Tetragonal LiAu5Al from first principles

This crystal was modelled from MgAu5Al (P4/mmm; itself a constructed crystal) by replacing Mg by Li.

Our DFT code relaxed the cell in r2SCAN, with our DFT code's soft PAW datasets, plane waves to 500 eV, Gaussian smearing of 0.1 eV. A copy was also relaxed with PBEsol (our DFT code) and the machine-learned potential PET-OMat-S.

Computing times, on virtual CPUs of a shared AMD EPYC server
Method | k-points | One run
r2SCAN (our DFT code) | 9×9×6 | 50 s on 1 CPU
PBEsol (our DFT code) | 9×9×6 | 31 s on 1 CPU
r2SCAN+SOC (our DFT code) | 9×9×6 | 95 s on 4 CPUs
OFR2 (VASP) | 9×9×6 | not given
HSE06 (our DFT code) | 7×7×5 | 45 s on 4 CPUs
PET-OMat-S | n/a | under 1 s on 1 CPU
One run is the wall time to compute the 7-atom cell from scratch, at fixed geometry with those k-points, plus any analysis of its bands, orbitals and charges, which differs between methods.

The resistivity is only the part that phonons cause in a perfect, ordered crystal, by the Boltzmann equation with harmonic phonons and no thermal expansion. In tests, half of 74 compounds measured 1.1 to 2 times r2SCAN's value, or 1.2 to 2.1 times PBEsol's, in part from their defects. A quarter measured more, carbides often several times as much, and a few about a third less than was computed. Spin-orbit coupling is left out, and can matter with Au: in tests with Ta, W, Re, Ir and Pt, leaving it out put the resistivity 4 to 36% low. The mean over directions is the inverse of the mean conductivity, and is near a polycrystal's value.

The crystal is tetragonal, P4/mmm (No. 123), with a = 4.153 Å, c = 7.023 Å. Its sites are Li 1a (0, 0, 0); Al 1d (1/2, 1/2, 1/2); Au 1c (1/2, 1/2, 0), 4i (0, 1/2, 0.281).

At 0 K, r2SCAN finds no imaginary vibration in a supercell of 126 atoms.

Property | r2SCAN | PBEsol | PET-OMat-S
Formation energy (eV/atom) | −0.348 | −0.335 | −0.374
Volume per atom (Å³) | 17.31 | 16.90 | 17.72
Resistivity from phonons at 300 K (mean over directions), in μΩ cm | 9.12 | 8.42 | n/a
Bulk modulus (GPa) | n/a | 124 | 100

It has no band gap in r2SCAN. It has none in HSE06 either.